Relaxed structures: Ti3Ir2In3

In Ti3Ir2In3, one Ti atom in 9 was replaced by Sc, Nb or Mo. All runs used one cell of 24 atoms, in which the atoms and the lattice relaxed.

Ti3Ir2In3 (P-62m), relaxed in HSE06:
{"group": "P-62m", "cell": {"a": 7.316, "c": 3.023}, "sites": [["In", "3g", 0, 0.2351, 0.5], ["Ir", "2d", "1/3", "2/3", 0.5], ["Ti", "3f", 0, 0.5791, 0]]}

Sc substituting for Ti in Ti3Ir2In3 (P-62m), 1 in 9, relaxed in r2SCAN:
{"group": "Amm2", "cell": {"a": 9.149, "b": 12.768, "c": 7.347}, "sites": [["In", "2b", 0.5, 0, 0.7665], ["In", "4c", 0.1673, 0, 0.7651], ["In", "4e", 0.5, 0.1179, 0.1183], ["In", "8f", 0.1687, 0.1177, 0.1166], ["Ir", "4e", 0.5, 0.1664, 0.5005], ["Ir", "8f", 0.1711, 0.1694, 0.501], ["Sc", "2a", 0, 0, 0.4162], ["Ti", "4c", 0.3344, 0, 0.4217], ["Ti", "4d", 0, 0.2107, 0.7866], ["Ti", "8f", 0.3339, 0.2096, 0.7906]]}

Sc substituting for Ti in Ti3Ir2In3 (P-62m), 1 in 9, relaxed in PBEsol:
{"group": "Amm2", "cell": {"a": 9.06, "b": 12.699, "c": 7.303}, "sites": [["In", "2b", 0.5, 0, 0.7658], ["In", "4c", 0.1674, 0, 0.7648], ["In", "4e", 0.5, 0.1182, 0.1182], ["In", "8f", 0.1686, 0.118, 0.1169], ["Ir", "4e", 0.5, 0.1664, 0.5004], ["Ir", "8f", 0.171, 0.1693, 0.501], ["Sc", "2a", 0, 0, 0.4151], ["Ti", "4c", 0.3344, 0, 0.4193], ["Ti", "4d", 0, 0.2095, 0.7882], ["Ti", "8f", 0.334, 0.2085, 0.7915]]}

Sc substituting for Ti in Ti3Ir2In3 (P-62m), 1 in 9, relaxed in HSE06:
{"group": "Amm2", "cell": {"a": 9.118, "b": 12.733, "c": 7.336}, "sites": [["In", "2b", 0.5, 0, 0.7666], ["In", "4c", 0.167, 0, 0.7649], ["In", "4e", 0.5, 0.118, 0.1186], ["In", "8f", 0.1688, 0.1176, 0.1168], ["Ir", "4e", 0.5, 0.1664, 0.5007], ["Ir", "8f", 0.171, 0.1694, 0.501], ["Sc", "2a", 0, 0, 0.4165], ["Ti", "4c", 0.3344, 0, 0.4239], ["Ti", "4d", 0, 0.2117, 0.7852], ["Ti", "8f", 0.3339, 0.2107, 0.7898]]}

Nb substituting for Ti in Ti3Ir2In3 (P-62m), 1 in 9, relaxed in r2SCAN:
{"group": "Amm2", "cell": {"a": 9.06, "b": 12.778, "c": 7.353}, "sites": [["In", "2b", 0.5, 0, 0.7645], ["In", "4c", 0.1666, 0, 0.7637], ["In", "4e", 0.5, 0.1175, 0.1189], ["In", "8f", 0.1674, 0.1178, 0.1166], ["Ir", "4e", 0.5, 0.1675, 0.5011], ["Ir", "8f", 0.1675, 0.1687, 0.5018], ["Nb", "2a", 0, 0, 0.408], ["Ti", "4c", 0.3339, 0, 0.418], ["Ti", "4d", 0, 0.2095, 0.7906], ["Ti", "8f", 0.3335, 0.2087, 0.7922]]}

Nb substituting for Ti in Ti3Ir2In3 (P-62m), 1 in 9, relaxed in PBEsol:
{"group": "Amm2", "cell": {"a": 8.965, "b": 12.712, "c": 7.316}, "sites": [["In", "2b", 0.5, 0, 0.7636], ["In", "4c", 0.1666, 0, 0.7631], ["In", "4e", 0.5, 0.1178, 0.1192], ["In", "8f", 0.1674, 0.1182, 0.117], ["Ir", "4e", 0.5, 0.1676, 0.5011], ["Ir", "8f", 0.1674, 0.1687, 0.5017], ["Nb", "2a", 0, 0, 0.4067], ["Ti", "4c", 0.3339, 0, 0.4157], ["Ti", "4d", 0, 0.2083, 0.7918], ["Ti", "8f", 0.3336, 0.2076, 0.7933]]}

Nb substituting for Ti in Ti3Ir2In3 (P-62m), 1 in 9, relaxed in HSE06:
{"group": "Amm2", "cell": {"a": 9.053, "b": 12.725, "c": 7.328}, "sites": [["In", "2b", 0.5, 0, 0.7655], ["In", "4c", 0.1664, 0, 0.7639], ["In", "4e", 0.5, 0.1175, 0.1189], ["In", "8f", 0.1673, 0.1177, 0.1164], ["Ir", "4e", 0.5, 0.1671, 0.5013], ["Ir", "8f", 0.1675, 0.1681, 0.5018], ["Nb", "2a", 0, 0, 0.4092], ["Ti", "4c", 0.3342, 0, 0.421], ["Ti", "4d", 0, 0.2106, 0.7889], ["Ti", "8f", 0.3335, 0.2098, 0.7912]]}

Mo substituting for Ti in Ti3Ir2In3 (P-62m), 1 in 9, relaxed in r2SCAN:
{"group": "Amm2", "cell": {"a": 8.971, "b": 12.844, "c": 7.329}, "sites": [["In", "2b", 0.5, 0, 0.7606], ["In", "4c", 0.164, 0, 0.7598], ["In", "4e", 0.5, 0.1168, 0.1207], ["In", "8f", 0.1666, 0.1174, 0.1183], ["Ir", "4e", 0.5, 0.1679, 0.5025], ["Ir", "8f", 0.165, 0.1704, 0.5035], ["Mo", "2a", 0, 0, 0.3954], ["Ti", "4c", 0.3245, 0, 0.4155], ["Ti", "4d", 0, 0.2086, 0.7922], ["Ti", "8f", 0.3332, 0.2086, 0.7939]]}

Mo substituting for Ti in Ti3Ir2In3 (P-62m), 1 in 9, relaxed in PBEsol:
{"group": "Amm2", "cell": {"a": 8.887, "b": 12.763, "c": 7.295}, "sites": [["In", "2b", 0.5, 0, 0.7605], ["In", "4c", 0.1642, 0, 0.7598], ["In", "4e", 0.5, 0.1172, 0.1209], ["In", "8f", 0.1665, 0.1178, 0.1184], ["Ir", "4e", 0.5, 0.1677, 0.5025], ["Ir", "8f", 0.165, 0.17, 0.503], ["Mo", "2a", 0, 0, 0.3948], ["Ti", "4c", 0.3253, 0, 0.4138], ["Ti", "4d", 0, 0.2074, 0.7931], ["Ti", "8f", 0.3331, 0.2075, 0.7947]]}

Mo substituting for Ti in Ti3Ir2In3 (P-62m), 1 in 9, relaxed in HSE06:
{"group": "Amm2", "cell": {"a": 8.945, "b": 12.815, "c": 7.302}, "sites": [["In", "2b", 0.5, 0, 0.7602], ["In", "4c", 0.164, 0, 0.7595], ["In", "4e", 0.5, 0.1168, 0.1206], ["In", "8f", 0.1666, 0.1174, 0.1183], ["Ir", "4e", 0.5, 0.1679, 0.5025], ["Ir", "8f", 0.1651, 0.1706, 0.5038], ["Mo", "2a", 0, 0, 0.3964], ["Ti", "4c", 0.3233, 0, 0.4171], ["Ti", "4d", 0, 0.2098, 0.7916], ["Ti", "8f", 0.3332, 0.2096, 0.7931]]}
